Relaxed surfaces of TaRu3 (P-6m2)

Miller indices refer to the conventional cell with roughly a = 2.8 Å, c = 8.9 Å. A slab's termination, or an adsorbate's site, needn't be the most stable one. Unless it was free, the lattice is the bulk crystal's, which may come from another functional.

A (0001) slab (3 Ru and 1 Ta atoms), relaxed in r2SCAN with the first 2 atoms held:
4
Lattice="2.7544 0 0 -1.3772 2.3854 0 0 0 21.7246" pbc="T T F"
Ru 0 0 6.288
Ru 0 1.59 8.284
Ta 0 0 10.661
Ru 0 1.59 12.815

A (0001) slab with H added as an adsorbate (1 H, 12 Ru and 4 Ta atoms), relaxed in r2SCAN with the first 8 atoms held:
17
Lattice="5.5089 0 0 -2.7544 4.7708 0 0 0 21.7246" pbc="T T F"
Ru 0 0 6.288
Ru 2.754 0 6.288
Ru -1.377 2.385 6.288
Ru 1.377 2.385 6.288
Ru 0 1.59 8.284
Ru 2.754 1.59 8.284
Ru -1.377 3.976 8.284
Ru 1.377 3.976 8.284
Ta -1.375 2.387 10.641
Ta 1.375 2.387 10.641
Ta 0 4.768 10.641
Ta 0 0 10.737
Ru 2.754 1.59 12.774
Ru 0 1.666 12.844
Ru -1.312 3.938 12.844
Ru 1.312 3.938 12.844
H 0 0 13.694

A (0001) slab with H added as an adsorbate (1 H, 12 Ru and 4 Ta atoms), relaxed in r2SCAN with the first 8 atoms held:
17
Lattice="5.5089 0 0 -2.7544 4.7708 0 0 0 21.7246" pbc="T T F"
Ru 0 0 6.288
Ru 2.754 0 6.288
Ru -1.377 2.385 6.288
Ru 1.377 2.385 6.288
Ru 0 1.59 8.284
Ru 2.754 1.59 8.284
Ru -1.377 3.976 8.284
Ru 1.377 3.976 8.284
Ta -1.377 2.385 10.596
Ta 1.377 2.387 10.691
Ta 0.002 4.77 10.691
Ta 2.753 4.77 10.691
Ru -0.068 1.63 12.832
Ru 2.823 1.63 12.832
Ru -1.377 3.897 12.832
Ru 1.377 3.976 12.811
H 1.377 0.795 13.641

A (0001) slab with H added as an adsorbate (1 H, 12 Ru and 4 Ta atoms), relaxed in r2SCAN with the first 8 atoms held:
17
Lattice="5.5089 0 0 -2.7544 4.7708 0 0 0 21.7246" pbc="T T F"
Ru 0 1.59 6.418
Ru 2.754 1.59 6.418
Ru -1.377 3.976 6.418
Ru 1.377 3.976 6.418
Ta 0 0 8.57
Ta 2.754 0 8.57
Ta -1.377 2.385 8.57
Ta 1.377 2.385 8.57
Ru 0 1.566 10.951
Ru 2.754 1.59 10.959
Ru -1.398 3.988 10.951
Ru 1.398 3.988 10.951
Ru -1.358 2.397 12.947
Ru 1.358 2.397 12.947
Ru 0 4.748 12.947
Ru 0 0 12.99
H 0 0 14.631

A (0001) slab with CO added as an adsorbate (1 C, 1 O, 12 Ru and 4 Ta atoms), relaxed in r2SCAN with the first 8 atoms held:
18
Lattice="5.5089 0 0 -2.7544 4.7708 0 0 0 21.7246" pbc="T T F"
Ru 0 0 6.288
Ru 2.754 0 6.288
Ru -1.377 2.385 6.288
Ru 1.377 2.385 6.288
Ru 0 1.59 8.284
Ru 2.754 1.59 8.284
Ru -1.377 3.976 8.284
Ru 1.377 3.976 8.284
Ta -1.375 2.387 10.635
Ta 1.375 2.387 10.635
Ta 0 4.769 10.635
Ta 0 0.001 10.746
Ru 2.753 1.591 12.712
Ru -0.001 1.673 12.919
Ru -1.31 3.938 12.918
Ru 1.309 3.938 12.919
C -0.002 0.005 14.179
O 0.001 0.006 15.369

A (0001) slab with CO added as an adsorbate (1 C, 1 O, 12 Ru and 4 Ta atoms), relaxed in r2SCAN with the first 8 atoms held:
18
Lattice="5.5089 0 0 -2.7544 4.7708 0 0 0 21.7246" pbc="T T F"
Ru 0 0 6.288
Ru 2.754 0 6.288
Ru -1.377 2.385 6.288
Ru 1.377 2.385 6.288
Ru 0 1.59 8.284
Ru 2.754 1.59 8.284
Ru -1.377 3.976 8.284
Ru 1.377 3.976 8.284
Ta 4.131 2.385 10.61
Ta 1.377 2.388 10.682
Ta 0.002 4.769 10.682
Ta 2.752 4.769 10.682
Ru 1.376 3.975 12.76
Ru -0.061 1.625 12.897
Ru 2.814 1.625 12.896
Ru -1.378 3.905 12.897
C 1.376 0.793 14.164
O 1.377 0.794 15.352

A (0001) slab with CO added as an adsorbate (1 C, 1 O, 12 Ru and 4 Ta atoms), relaxed in r2SCAN with the first 8 atoms held:
18
Lattice="5.5089 0 0 -2.7544 4.7708 0 0 0 21.7246" pbc="T T F"
Ru 0 0 6.288
Ru 2.754 0 6.288
Ru -1.377 2.385 6.288
Ru 1.377 2.385 6.288
Ru 0 1.59 8.284
Ru 2.754 1.59 8.284
Ru -1.377 3.976 8.284
Ru 1.377 3.976 8.284
Ta 0.001 4.763 10.648
Ta -1.372 2.375 10.673
Ta 1.375 2.375 10.672
Ta -2.753 4.769 10.666
Ru 2.752 1.594 12.783
Ru -1.38 3.978 12.781
Ru 1.378 3.978 12.782
Ru -0.002 1.59 13.076
C -0.019 1.635 14.959
O -0.032 1.668 16.109

A (0001) slab (12 Ru and 4 Ta atoms), relaxed in HSE06+D4 with the first 8 atoms held:
16
Lattice="5.5089 0 0 -2.7544 4.7708 0 0 0 21.7246" pbc="T T F"
Ru 0 0 6.288
Ru 2.754 0 6.288
Ru -1.377 2.385 6.288
Ru 1.377 2.385 6.288
Ru 0 1.59 8.284
Ru 2.754 1.59 8.284
Ru -1.377 3.976 8.284
Ru 1.377 3.976 8.284
Ta 0 0 10.622
Ta 2.754 0 10.622
Ta -1.377 2.385 10.622
Ta 1.377 2.385 10.622
Ru 0 1.59 12.728
Ru 2.754 1.59 12.728
Ru -1.377 3.976 12.728
Ru 1.377 3.976 12.728

A (0001) slab with H added as an adsorbate (1 H, 12 Ru and 4 Ta atoms), relaxed in HSE06+D4 with the first 8 atoms held:
17
Lattice="5.5089 0 0 -2.7544 4.7708 0 0 0 21.7246" pbc="T T F"
Ru 0 0 6.288
Ru 2.754 0 6.288
Ru -1.377 2.385 6.288
Ru 1.377 2.385 6.288
Ru 0 1.59 8.284
Ru 2.754 1.59 8.284
Ru -1.377 3.976 8.284
Ru 1.377 3.976 8.284
Ta -1.37 2.39 10.585
Ta 1.37 2.39 10.585
Ta 0 4.762 10.585
Ta 0 0 10.743
Ru 2.754 1.59 12.619
Ru 0 1.703 12.79
Ru -1.28 3.919 12.79
Ru 1.28 3.919 12.79
H 0 0 13.571

A (0001) slab with H added as an adsorbate (1 H, 12 Ru and 4 Ta atoms), relaxed in HSE06+D4 with the first 8 atoms held:
17
Lattice="5.5089 0 0 -2.7544 4.7708 0 0 0 21.7246" pbc="T T F"
Ru 0 0 6.288
Ru 2.754 0 6.288
Ru -1.377 2.385 6.288
Ru 1.377 2.385 6.288
Ru 0 1.59 8.284
Ru 2.754 1.59 8.284
Ru -1.377 3.976 8.284
Ru 1.377 3.976 8.284
Ta -1.377 2.385 10.519
Ta 1.377 2.389 10.669
Ta 0.003 4.769 10.669
Ta 2.751 4.769 10.669
Ru -0.088 1.641 12.73
Ru 2.843 1.641 12.73
Ru -1.377 3.874 12.73
Ru 1.377 3.976 12.801
H 1.377 0.795 13.487
